Relaxed structures: Fm-3m Al(110) on P21 HfZrO4(001) [ferroelectric hafnia (100)]

9 cells of Al(110) on 4 of HfZrO4(001), with [1-11] along [110]; the film is strained by +3.7% and −2.3% in the plane and +0.1% along its normal. The learned potential PET-MAD placed the film on the substrate, for up to three pairs of terminations. DFT then relaxed up to 6 Å on each side of the interface, with the rest of the substrate held and the rest of the film rigid, and the same atoms of each slab alone.

The interface (Al81Hf32O128Zr32), relaxed in r2SCAN+rVV10:
273
Lattice="5.0394 5.0603 0 -10.0787 10.1206 0 0 0 48" pbc="T T F"
O 0.007 1.216 7.36
O -5.032 6.276 7.36
O 0.007 6.276 7.36
O -5.032 11.337 7.36
O -2.554 3.902 7.55
O 2.485 3.902 7.55
O -7.593 8.962 7.55
O -2.554 8.962 7.55
Hf 1.207 2.496 8.289
Hf -3.832 7.556 8.289
Hf 1.207 7.556 8.289
Hf -3.832 12.617 8.289
Hf -1.23 5.092 8.472
Hf 3.81 5.092 8.472
Hf -6.269 10.152 8.472
Hf -1.23 10.152 8.472
O -2.33 6.633 9.156
O 2.71 6.633 9.156
O -7.369 11.693 9.156
O -2.33 11.693 9.156
O 0.101 3.769 9.397
O -4.938 8.83 9.397
O 0.101 8.83 9.397
O -4.938 13.89 9.397
O 0.096 1.246 9.943
O -4.943 6.306 9.943
O 0.096 6.306 9.943
O -4.943 11.366 9.943
O -2.263 4.206 10.285
O 2.776 4.206 10.285
O -7.303 9.267 10.285
O -2.263 9.267 10.285
Zr -1.208 2.51 10.9
Zr -6.247 7.57 10.9
Zr -1.208 7.57 10.9
Zr -6.247 12.63 10.9
Zr -3.85 5.065 11.191
Zr 1.189 5.065 11.191
Zr -8.889 10.126 11.191
Zr -3.85 10.126 11.191
O -2.867 6.83 11.781
O 2.172 6.83 11.781
O -7.906 11.89 11.781
O -2.867 11.89 11.781
O -0.178 3.786 12.214
O -5.218 8.846 12.214
O -0.178 8.846 12.214
O -5.218 13.906 12.214
O -0.197 1.26 12.519
O -5.236 6.321 12.519
O -0.196 6.321 12.519
O -5.236 11.381 12.519
O -2.868 4.335 12.997
O 2.172 4.335 12.997
O -7.907 9.395 12.997
O -2.868 9.395 12.997
Hf 1.163 2.516 13.519
Hf -3.877 7.576 13.519
Hf 1.163 7.576 13.519
Hf -3.877 12.637 13.519
Hf -1.169 5.046 13.855
Hf 3.87 5.046 13.855
Hf -6.209 10.106 13.855
Hf -1.169 10.106 13.855
O -2.178 6.865 14.377
O 2.861 6.865 14.377
O -7.218 11.925 14.377
O -2.178 11.926 14.377
O 0.201 3.782 14.902
O -4.838 8.843 14.902
O 0.201 8.843 14.902
O -4.838 13.903 14.902
O 0.192 1.254 15.072
O -4.848 6.314 15.072
O 0.192 6.314 15.072
O -4.848 11.374 15.072
O -2.145 4.362 15.615
O 2.894 4.362 15.615
O -7.185 9.422 15.615
O -2.145 9.422 15.615
Zr -1.181 2.51 16.145
Zr -6.22 7.57 16.145
Zr -1.181 7.57 16.145
Zr -6.22 12.63 16.145
Zr -3.864 5.04 16.476
Zr 1.175 5.04 16.476
Zr -8.904 10.1 16.476
Zr -3.864 10.1 16.476
O -2.9 6.892 17.006
O 2.14 6.892 17.006
O -7.939 11.953 17.006
O -2.9 11.953 17.006
O -0.197 3.784 17.549
O -5.237 8.844 17.549
O -0.197 8.844 17.549
O -5.237 13.904 17.549
O -0.207 1.252 17.718
O -5.246 6.313 17.718
O -0.206 6.313 17.718
O -5.246 11.373 17.718
O -2.866 4.335 18.244
O 2.173 4.335 18.244
O -7.906 9.395 18.244
O -2.866 9.395 18.244
Hf 1.164 2.516 18.766
Hf -3.876 7.576 18.766
Hf 1.164 7.576 18.766
Hf -3.876 12.637 18.766
Hf -1.168 5.046 19.102
Hf 3.871 5.046 19.102
Hf -6.208 10.106 19.102
Hf -1.168 10.106 19.102
O -2.177 6.865 19.623
O 2.862 6.865 19.623
O -7.217 11.926 19.623
O -2.177 11.926 19.623
O 0.202 3.782 20.149
O -4.837 8.843 20.149
O 0.202 8.843 20.149
O -4.837 13.903 20.149
O 0.193 1.254 20.319
O -4.846 6.314 20.319
O 0.193 6.314 20.319
O -4.846 11.374 20.319
O -2.144 4.362 20.862
O 2.895 4.362 20.862
O -7.183 9.422 20.862
O -2.144 9.422 20.862
Zr -1.18 2.51 21.392
Zr -6.219 7.57 21.392
Zr -1.18 7.57 21.392
Zr -6.219 12.63 21.392
Zr -3.863 5.04 21.722
Zr 1.176 5.04 21.722
Zr -8.902 10.1 21.722
Zr -3.863 10.1 21.722
O -2.899 6.892 22.253
O 2.141 6.892 22.253
O -7.938 11.953 22.253
O -2.899 11.953 22.253
O -0.196 3.791 22.758
O -5.226 8.851 22.767
O -0.202 8.868 22.765
O -5.207 13.894 22.765
O -0.244 1.251 22.933
O -5.228 6.325 23.046
O -0.229 6.32 22.968
O -5.239 11.365 23.027
O 2.207 4.299 23.424
O -2.832 4.322 23.513
O -7.908 9.381 23.538
O -2.836 9.37 23.525
Hf 1.14 2.503 23.99
Hf 1.13 7.609 23.972
Hf -3.893 12.643 24.029
Hf -3.853 7.59 24.052
Hf 3.838 5.056 24.329
Hf -1.119 5.026 24.376
Hf -6.236 10.136 24.385
Hf -1.175 10.15 24.389
O -7.266 11.898 24.924
O -2.238 11.89 24.926
O 2.682 6.743 24.964
O -2.251 6.772 24.995
O 0.271 3.816 25.262
O -4.904 8.856 25.338
O 0.205 8.935 25.338
O -4.934 13.853 25.35
O 0.187 1.268 25.482
O 0.188 6.387 25.561
O -4.852 6.31 25.798
O -4.947 11.371 25.754
O 2.825 4.392 26.066
O -1.935 4.218 26.213
O -7.246 9.396 26.242
O -2.181 9.388 26.204
Zr -1.099 7.69 26.627
Zr -6.249 7.588 26.668
Zr -6.378 12.73 26.703
Zr 1.92 6.052 26.795
Zr -9.017 10.145 26.817
Zr -3.565 5.018 26.981
Zr -3.935 10.114 27.016
Zr -0.302 3.118 27.111
O 1.735 2.011 27.486
O 0.869 7.906 27.606
O -2.833 11.799 27.636
O -2.515 6.657 27.712
O -1.308 1.405 27.759
O 0.778 4.734 27.859
O -4.905 8.545 27.91
O -5.383 14.116 27.908
Al 4.163 5.254 29.188
Al -8.25 11.345 29.296
Al -2.263 7.639 29.355
Al 0.447 8.371 29.357
Al -2.723 11.942 29.443
Al -5.059 7.512 29.454
Al -5.525 11.401 29.455
Al -1.794 4.033 29.587
Al 1.109 4.607 29.623
Al -6.746 9.207 30.733
Al -3.828 9.671 30.721
Al -0.004 2.406 30.832
Al 2.937 3.086 30.835
Al -3.515 5.678 30.78
Al 2.235 6.811 30.81
Al -1.13 10.19 30.771
Al -4.383 13.621 30.845
Al -0.601 6.244 30.898
Al 4.003 5.228 32.161
Al -5.08 7.444 32.188
Al -2.248 7.986 32.18
Al 0.523 8.523 32.185
Al -8.351 10.861 32.166
Al -5.546 11.362 32.199
Al -2.769 11.905 32.233
Al -1.735 4.045 32.254
Al 1.128 4.597 32.286
Al 0.011 2.372 33.599
Al 2.845 2.927 33.595
Al -3.378 5.759 33.579
Al -0.58 6.31 33.609
Al 2.235 6.863 33.583
Al -6.705 9.132 33.56
Al -3.917 9.668 33.564
Al -1.122 10.225 33.591
Al -4.464 13.622 33.583
Al -1.675 4.06 34.999
Al 1.124 4.622 34.999
Al 3.924 5.184 34.999
Al -5.035 7.433 34.999
Al -2.235 7.995 34.999
Al 0.564 8.558 34.999
Al -8.395 10.807 34.999
Al -5.595 11.369 34.999
Al -2.795 11.931 34.999
Al 0.004 2.371 36.431
Al 2.804 2.934 36.431
Al -3.355 5.745 36.431
Al -0.556 6.307 36.431
Al 2.244 6.869 36.431
Al -6.715 9.118 36.431
Al -3.915 9.681 36.431
Al -1.115 10.243 36.431
Al -4.475 13.616 36.431
Al -1.675 4.057 37.804
Al 1.124 4.619 37.804
Al 3.924 5.182 37.804
Al -5.035 7.431 37.804
Al -2.235 7.993 37.804
Al 0.564 8.555 37.804
Al -8.395 10.804 37.804
Al -5.595 11.367 37.804
Al -2.795 11.929 37.804
Al 0.005 2.37 39.266
Al 2.804 2.932 39.266
Al -3.355 5.743 39.266
Al -0.555 6.306 39.266
Al 2.244 6.868 39.266
Al -6.715 9.117 39.266
Al -3.915 9.679 39.266
Al -1.115 10.241 39.266
Al -4.475 13.615 39.266
Al -1.675 4.053 40.579
Al 1.125 4.615 40.579
Al 3.925 5.178 40.579
Al -5.034 7.427 40.579
Al -2.235 7.989 40.579
Al 0.565 8.551 40.579
Al -8.394 10.8 40.579
Al -5.594 11.363 40.579
Al -2.795 11.925 40.579

The strained slab of Fm-3m Al(110) alone (Al81), relaxed in r2SCAN+rVV10:
81
Lattice="5.0394 5.0603 0 -10.0787 10.1206 0 0 0 25.6" pbc="T T F"
Al -1.687 4.036 7.255
Al 1.112 4.598 7.255
Al 3.912 5.16 7.255
Al -5.047 7.409 7.255
Al -2.247 7.971 7.255
Al 0.552 8.534 7.255
Al -8.407 10.783 7.255
Al -5.607 11.345 7.255
Al -2.807 11.907 7.255
Al -0.008 2.349 8.584
Al 2.792 2.911 8.584
Al -3.367 5.723 8.584
Al -0.567 6.285 8.584
Al 2.232 6.847 8.584
Al -6.727 9.096 8.584
Al -3.927 9.658 8.584
Al -1.127 10.221 8.584
Al -4.487 13.594 8.584
Al -1.687 4.036 9.991
Al 1.113 4.599 9.991
Al 3.912 5.161 9.991
Al -5.047 7.41 9.991
Al -2.247 7.972 9.991
Al 0.553 8.534 9.991
Al -8.406 10.784 9.991
Al -5.607 11.346 9.991
Al -2.807 11.908 9.991
Al -0.007 2.35 11.373
Al 2.792 2.912 11.373
Al -3.367 5.724 11.373
Al -0.567 6.286 11.373
Al 2.233 6.848 11.373
Al -6.726 9.097 11.373
Al -3.927 9.659 11.373
Al -1.127 10.222 11.373
Al -4.487 13.595 11.373
Al -1.687 4.037 12.795
Al 1.113 4.599 12.795
Al 3.912 5.162 12.795
Al -5.046 7.411 12.795
Al -2.247 7.973 12.795
Al 0.553 8.535 12.795
Al -8.406 10.784 12.795
Al -5.606 11.346 12.795
Al -2.807 11.909 12.795
Al -0.007 2.349 14.227
Al 2.792 2.911 14.227
Al -3.367 5.722 14.227
Al -0.567 6.285 14.227
Al 2.233 6.847 14.227
Al -6.726 9.096 14.227
Al -3.927 9.658 14.227
Al -1.127 10.22 14.227
Al -4.487 13.594 14.227
Al -1.687 4.035 15.6
Al 1.113 4.597 15.6
Al 3.912 5.159 15.6
Al -5.047 7.408 15.6
Al -2.247 7.97 15.6
Al 0.553 8.533 15.6
Al -8.406 10.782 15.6
Al -5.607 11.344 15.6
Al -2.807 11.906 15.6
Al -0.007 2.347 17.063
Al 2.793 2.91 17.063
Al -3.367 5.721 17.063
Al -0.567 6.283 17.063
Al 2.233 6.845 17.063
Al -6.726 9.094 17.063
Al -3.927 9.657 17.063
Al -1.127 10.219 17.063
Al -4.487 13.592 17.063
Al -1.686 4.031 18.375
Al 1.113 4.593 18.375
Al 3.913 5.155 18.375
Al -5.046 7.404 18.375
Al -2.246 7.966 18.375
Al 0.553 8.529 18.375
Al -8.405 10.778 18.375
Al -5.606 11.34 18.375
Al -2.806 11.902 18.375

The interface (Al81Hf32O128Zr32), relaxed in r2SCAN+rVV10:
273
Lattice="5.0394 5.0603 0 -10.0787 10.1206 0 0 0 48" pbc="T T F"
O -0.033 1.251 7.287
O -5.072 6.311 7.287
O -0.033 6.311 7.287
O -5.072 11.371 7.287
O -2.488 3.938 7.461
O 2.551 3.938 7.461
O -7.528 8.998 7.461
O -2.488 8.998 7.461
Zr -1.22 2.526 8.244
Zr -6.26 7.587 8.244
Zr -1.22 7.587 8.244
Zr -6.26 12.647 8.244
Zr -3.819 5.111 8.395
Zr 1.22 5.111 8.395
Zr -8.858 10.171 8.395
Zr -3.819 10.171 8.395
O -2.753 6.674 9.097
O 2.286 6.674 9.097
O -7.793 11.734 9.097
O -2.753 11.734 9.097
O -0.081 3.786 9.367
O -5.121 8.847 9.367
O -0.081 8.847 9.367
O -5.121 13.907 9.367
O -0.124 1.265 9.891
O -5.163 6.326 9.891
O -0.124 6.326 9.891
O -5.163 11.386 9.891
O -2.727 4.186 10.215
O 2.312 4.186 10.215
O -7.767 9.246 10.215
O -2.727 9.246 10.215
Hf 1.201 2.529 10.822
Hf -3.839 7.589 10.822
Hf 1.201 7.589 10.822
Hf -3.839 12.649 10.822
Hf -1.18 5.081 11.139
Hf 3.86 5.081 11.139
Hf -6.219 10.141 11.139
Hf -1.18 10.141 11.139
O -2.212 6.807 11.716
O 2.828 6.807 11.716
O -7.251 11.868 11.716
O -2.212 11.868 11.716
O 0.189 3.791 12.125
O -4.85 8.852 12.125
O 0.189 8.852 12.125
O -4.85 13.912 12.125
O 0.182 1.266 12.442
O -4.858 6.327 12.442
O 0.182 6.327 12.442
O -4.858 11.387 12.442
O -2.145 4.362 12.928
O 2.894 4.362 12.928
O -7.185 9.422 12.928
O -2.145 9.422 12.928
Zr -1.181 2.51 13.459
Zr -6.22 7.57 13.459
Zr -1.181 7.57 13.459
Zr -6.22 12.63 13.459
Zr -3.864 5.04 13.789
Zr 1.175 5.04 13.789
Zr -8.904 10.1 13.789
Zr -3.864 10.1 13.789
O -2.9 6.892 14.319
O 2.14 6.892 14.319
O -7.939 11.953 14.319
O -2.9 11.953 14.319
O -0.197 3.784 14.862
O -5.237 8.844 14.862
O -0.197 8.844 14.862
O -5.237 13.904 14.862
O -0.207 1.252 15.032
O -5.246 6.313 15.032
O -0.206 6.313 15.032
O -5.246 11.373 15.032
O -2.866 4.335 15.557
O 2.173 4.335 15.557
O -7.906 9.395 15.557
O -2.866 9.395 15.557
Hf 1.164 2.516 16.079
Hf -3.876 7.576 16.079
Hf 1.164 7.576 16.079
Hf -3.876 12.637 16.079
Hf -1.168 5.046 16.415
Hf 3.871 5.046 16.415
Hf -6.208 10.106 16.415
Hf -1.168 10.106 16.415
O -2.177 6.865 16.937
O 2.862 6.865 16.937
O -7.217 11.926 16.937
O -2.177 11.926 16.937
O 0.202 3.782 17.462
O -4.837 8.843 17.462
O 0.202 8.843 17.462
O -4.837 13.903 17.462
O 0.193 1.254 17.632
O -4.846 6.314 17.632
O 0.193 6.314 17.632
O -4.846 11.374 17.632
O -2.144 4.362 18.175
O 2.895 4.362 18.175
O -7.183 9.422 18.175
O -2.144 9.422 18.175
Zr -1.18 2.51 18.705
Zr -6.219 7.57 18.705
Zr -1.18 7.57 18.705
Zr -6.219 12.63 18.705
Zr -3.863 5.04 19.035
Zr 1.176 5.04 19.035
Zr -8.902 10.1 19.035
Zr -3.863 10.1 19.035
O -2.899 6.892 19.566
O 2.141 6.892 19.566
O -7.938 11.953 19.566
O -2.899 11.953 19.566
O -0.196 3.784 20.109
O -5.236 8.844 20.109
O -0.196 8.844 20.109
O -5.236 13.904 20.109
O -0.205 1.252 20.279
O -5.245 6.313 20.279
O -0.205 6.313 20.279
O -5.245 11.373 20.279
O -2.865 4.335 20.804
O 2.174 4.335 20.804
O -7.905 9.395 20.804
O -2.865 9.395 20.804
Hf 1.165 2.516 21.326
Hf -3.874 7.576 21.326
Hf 1.165 7.576 21.326
Hf -3.874 12.637 21.326
Hf -1.167 5.046 21.661
Hf 3.872 5.046 21.661
Hf -6.207 10.106 21.661
Hf -1.167 10.106 21.661
O -2.176 6.865 22.183
O 2.863 6.865 22.183
O -7.216 11.925 22.183
O -2.176 11.926 22.183
O 0.198 3.782 22.675
O -4.842 8.851 22.677
O 0.203 8.85 22.689
O -4.845 13.905 22.684
O -4.867 6.322 22.929
O 0.205 6.307 22.923
O -4.868 11.378 22.949
O 0.174 1.25 22.965
O -2.176 4.323 23.368
O 2.882 4.302 23.422
O -7.201 9.393 23.439
O -2.158 9.39 23.407
Zr -1.168 7.58 23.935
Zr -1.201 2.525 23.963
Zr -6.22 7.601 23.993
Zr -6.24 12.632 24.012
Zr -3.877 5.046 24.261
Zr 1.204 4.985 24.279
Zr -8.872 10.107 24.336
Zr -3.838 10.129 24.277
O -2.812 6.801 24.787
O 2.239 6.72 24.877
O -7.911 11.873 24.91
O -2.838 11.899 24.871
O -0.126 3.746 25.246
O -5.141 8.848 25.264
O -0.158 8.826 25.306
O -5.151 13.884 25.29
O -0.166 6.306 25.608
O -0.23 1.214 25.748
O -5.122 6.278 25.711
O -5.209 11.337 25.723
O -2.704 4.075 25.841
O -2.723 9.341 26.038
O 2.205 4.127 26.099
O -7.796 9.303 26.168
Hf 1.211 7.59 26.509
Hf -3.764 7.659 26.536
Hf 1.035 2.551 26.704
Hf -3.819 12.662 26.658
Hf -1.306 5.089 26.757
Hf 3.803 4.956 26.969
Hf -1.148 10.059 26.999
Hf -6.18 10.137 27.053
O -2.45 6.546 27.419
O -2.134 11.741 27.556
O 2.154 6.272 27.664
O -7.605 11.577 27.659
O -0.244 3.749 27.835
O 0.544 9.027 27.811
O -5.284 13.577 27.812
O -4.949 8.687 27.858
Al -5.059 12.283 29.251
Al -2.293 12.369 29.324
Al 1.858 5.65 29.387
Al -3.806 4.22 29.485
Al -0.869 4.541 29.514
Al -7.727 11.581 29.495
Al -0.371 1.027 29.571
Al -4.613 8.238 29.598
Al -1.843 8.79 29.596
Al 3.405 3.77 30.738
Al -5.568 5.927 30.788
Al -2.793 6.466 30.797
Al -0.031 7.032 30.765
Al -8.878 9.285 30.799
Al -2.175 2.581 30.929
Al -6.191 9.88 30.866
Al -3.446 10.442 30.92
Al 0.74 3.134 30.976
Al -1.081 4.831 32.239
Al 1.733 5.405 32.239
Al -7.26 7.617 32.219
Al -5.037 12.16 32.194
Al -0.492 0.868 32.273
Al -3.905 4.24 32.258
Al -4.472 8.146 32.294
Al -1.679 8.763 32.265
Al -7.78 11.544 32.302
Al -2.186 2.57 33.645
Al 3.403 3.697 33.605
Al -5.591 5.931 33.622
Al -2.768 6.494 33.618
Al 0.022 7.073 33.596
Al -8.942 9.291 33.623
Al -3.357 10.446 33.644
Al 0.579 3.133 33.667
Al -6.121 9.858 33.661
Al -0.533 0.876 35.043
Al -3.892 4.25 35.043
Al -1.093 4.812 35.043
Al 1.707 5.374 35.043
Al -7.252 7.623 35.043
Al -4.452 8.186 35.043
Al -1.652 8.748 35.043
Al -7.812 11.559 35.043
Al -5.012 12.122 35.043
Al -2.212 2.562 36.475
Al 0.587 3.124 36.475
Al 3.387 3.686 36.475
Al -5.572 5.935 36.475
Al -2.772 6.497 36.475
Al 0.027 7.06 36.475
Al -8.932 9.309 36.475
Al -6.132 9.871 36.475
Al -3.332 10.433 36.475
Al -0.533 0.874 37.848
Al -3.892 4.247 37.848
Al -1.093 4.81 37.848
Al 1.707 5.372 37.848
Al -7.252 7.621 37.848
Al -4.452 8.183 37.848
Al -1.653 8.745 37.848
Al -7.812 11.557 37.848
Al -5.012 12.119 37.848
Al -2.212 2.56 39.311
Al 0.587 3.122 39.311
Al 3.387 3.685 39.311
Al -5.572 5.934 39.311
Al -2.772 6.496 39.311
Al 0.027 7.058 39.311
Al -8.931 9.307 39.311
Al -6.132 9.869 39.311
Al -3.332 10.432 39.311
Al -0.532 0.87 40.624
Al -3.892 4.244 40.624
Al -1.092 4.806 40.624
Al 1.708 5.368 40.624
Al -7.251 7.617 40.624
Al -4.452 8.179 40.624
Al -1.652 8.742 40.624
Al -7.811 11.553 40.624
Al -5.011 12.115 40.624
